Relaxed surfaces of Cd2Ag2P3S9 (C2)

Miller indices refer to the conventional cell with roughly a = 6.4 Å, b = 33.2 Å, c = 7.7 Å, beta = 106.8°. A slab's termination, or an adsorbate's site, needn't be the most stable one. Unless it was free, the lattice is the bulk crystal's, which may come from another functional.

A (001) slab (8 Ag, 8 Cd, 12 P and 36 S atoms), relaxed in r2SCAN:
64
Lattice="6.3716 0 0 -3.1858 16.5974 0 0 0 24.8552" pbc="T T F"
S 5.231 1.496 7.222
S 2.438 3.823 7.226
S -1.103 12.594 7.238
S 2.485 14.763 7.244
S 1.952 0.224 7.261
S 5.143 5.747 7.252
S 2.18 7.247 7.329
S -0.987 9.3 7.346
S 1.945 11.039 7.312
Ag 0.001 3.641 7.644
Ag 0.043 14.739 7.643
P 3.214 5.589 7.878
P -0.008 11.005 7.876
P -3.155 16.559 7.868
Cd 3.196 1.908 8.974
Cd 0.006 7.377 8.977
Cd 3.188 9.219 9.003
Cd 3.198 12.852 9.002
P 3.178 5.606 10.144
P 0.017 11.007 10.119
P 3.174 16.582 10.15
Ag 0.009 3.666 10.614
Ag -0.032 14.768 10.61
S 4.435 0.28 10.733
S 1.241 5.795 10.74
S 4.233 7.255 10.676
S 0.987 9.301 10.652
S -1.939 11.049 10.682
S 1.186 1.511 10.768
S 3.919 3.826 10.814
S 1.119 12.595 10.756
S -2.498 14.783 10.817
S 0.309 3.837 14.045
S 0.353 14.796 14.044
S 6.164 0.294 14.125
S 3.042 1.526 14.089
S 2.985 5.81 14.113
S 3.104 12.609 14.098
Ag 4.219 3.68 14.235
S -0.006 7.268 14.175
S 3.244 9.314 14.202
S -0.207 11.072 14.171
Ag -2.114 14.78 14.249
P 4.239 -0.001 14.709
P 1.049 5.62 14.71
P 4.21 11.023 14.735
Cd 1.039 9.235 15.842
Cd 1.032 1.923 15.884
Cd 4.223 7.392 15.878
Cd 1.029 12.867 15.859
P 1.013 5.606 16.975
P 4.234 11.02 16.977
P 1.012 16.575 16.991
Ag 4.227 3.659 17.208
Ag -2.189 14.759 17.215
S 2.048 7.266 17.523
S -1.154 9.319 17.507
S 2.281 11.049 17.541
S 2.276 0.242 17.598
S 5.369 1.514 17.634
S 1.791 3.843 17.63
S -0.916 5.764 17.602
S -1.045 12.611 17.616
S 1.742 14.781 17.617

A (021) slab (8 Ag, 8 Cd, 12 P and 36 S atoms), relaxed in r2SCAN with the first 30 atoms held:
64
Lattice="6.3716 0 0 1.0415 17.9572 0 0 0 29.3747" pbc="T T F"
S 1.946 9.571 12.087
P 6.361 9.749 12.619
P 3.16 15.758 12.585
S 4.346 17.412 12.584
S 5.387 7.969 12.774
Cd 3.186 11.884 12.951
S 1.234 16.242 13.019
S 2.164 6.07 13.536
Ag 6.326 14.215 13.614
S 3.87 14.345 13.875
S 5.146 4.683 14.051
Cd 3.186 8.525 14.338
S 2.457 2.855 14.732
P 3.21 4.751 14.671
P 6.382 10.605 14.692
S 1.11 12.317 14.672
Cd 6.372 6.836 15.036
Ag 6.379 2.808 15.069
S 4.426 10.854 15.195
S 5.211 0.72 15.646
S 0.985 9.235 15.839
S 2.993 17.541 16.163
S 4.207 7.351 16.639
P 3.162 5.616 16.766
P 1.068 17.504 16.812
S 6.729 15.592 16.895
Cd 3.186 1.776 17.126
Ag 4.273 15.685 17.172
S 1.226 6.006 17.253
Ag 6.364 3.958 17.854
S 4.044 3.36 7.186
S 0.622 1.886 7.399
P 5.143 2.06 8.255
S 4.362 0.188 8.496
Ag 1.912 0.257 8.77
Cd 2.097 3.511 8.825
S 1.961 15.997 9.295
S 5.082 14.875 9.794
S 6.554 4.632 10.089
P 5.433 2.982 10.328
P 3.169 14.862 10.479
S 2.451 12.959 10.6
Cd 6.337 17.062 10.782
Ag 6.376 13.091 10.902
S 3.568 3.513 10.984
S 5.255 10.961 11.418
Ag 2.284 1.454 11.52
S 6.186 1.545 11.583
S 3.074 13.644 17.903
S 3.918 4.23 18.054
S 6.056 12.154 18.336
P 6.38 0.424 18.924
S 1.18 2.093 18.914
P 4.166 12.333 19.058
S 3.137 10.61 19.319
Cd 1.068 14.601 19.287
S 4.457 0.888 19.383
Ag 4.276 16.746 19.917
S 1.822 16.995 20.205
Cd 1.127 11.65 20.55
S 5.513 14.918 21.023
P 4.429 13.168 21.128
S 2.552 13.542 21.787
S 5.468 11.747 22.127
